Relaxed crystal structures

Cs2LiAlF6 (P-3m1), relaxed in HSE06:
{"group": "P-3m1", "cell": {"a": 6.274, "c": 5.013}, "sites": [["Cs", "2d", "1/3", "2/3", 0.7339], ["Al", "1a", 0, 0, 0], ["Li", "1b", 0, 0, 0.5], ["F", "6i", 0.1328, 0.8672, 0.2193]]}

CsKHfF6 (P3m1), relaxed in HSE06:
{"group": "P3m1", "cell": {"a": 6.295, "c": 4.972}, "sites": [["Cs", "1b", "1/3", "2/3", 0.71], ["K", "1c", "2/3", "1/3", 0.3905], ["Hf", "1a", 0, 0, 0.01], ["F", "3d", 0.1526, 0.8474, 0.2326], ["F", "3d", 0.8467, 0.1533, 0.7839]]}

CsLiHfF6 (P312), relaxed in HSE06:
{"group": "P312", "cell": {"a": 5.495, "c": 6.561}, "sites": [["Cs", "1a", 0, 0, 0], ["Hf", "1d", "1/3", "2/3", 0.5], ["Li", "1f", "2/3", "1/3", 0.5], ["F", "6l", 0.3871, 0.9902, 0.3265]]}

Cs2LiLuF6 (P-3m1), relaxed in HSE06:
{"group": "P-3m1", "cell": {"a": 6.466, "c": 5.522}, "sites": [["Cs", "2d", "1/3", "2/3", 0.6635], ["Lu", "1a", 0, 0, 0], ["Li", "1b", 0, 0, 0.5], ["F", "6i", 0.1424, 0.8576, 0.2565]]}

CsBaAlF6 (P3m1), relaxed in HSE06:
{"group": "P3m1", "cell": {"a": 5.736, "c": 5.615}, "sites": [["Cs", "1b", "1/3", "2/3", 0.71], ["Ba", "1c", "2/3", "1/3", 0.2291], ["Al", "1a", 0, 0, 0.071], ["F", "3d", 0.1492, 0.8508, 0.2589], ["F", "3d", 0.8482, 0.1518, 0.8931]]}

CsBaAlF6 (F-43m), relaxed in HSE06:
{"group": "F-43m", "cell": {"a": 8.452}, "sites": [["Cs", "4a", 0, 0, 0], ["Ba", "4b", 0.5, 0.5, 0.5], ["Al", "4c", 0.25, 0.25, 0.25], ["F", "24g", 0.036, 0.25, 0.25]]}

CsBaYF6 (R3), relaxed in HSE06:
{"group": "R3", "cell": {"a": 6.682, "c": 19.848}, "sites": [["Cs", "3a", 0, 0, 0.76], ["Ba", "3a", 0, 0, 0.2766], ["Y", "3a", 0, 0, -0.0429], ["F", "9b", 0.2577, 0.9592, 0.0131], ["F", "9b", 0.7215, -0.0491, 0.8899]]}
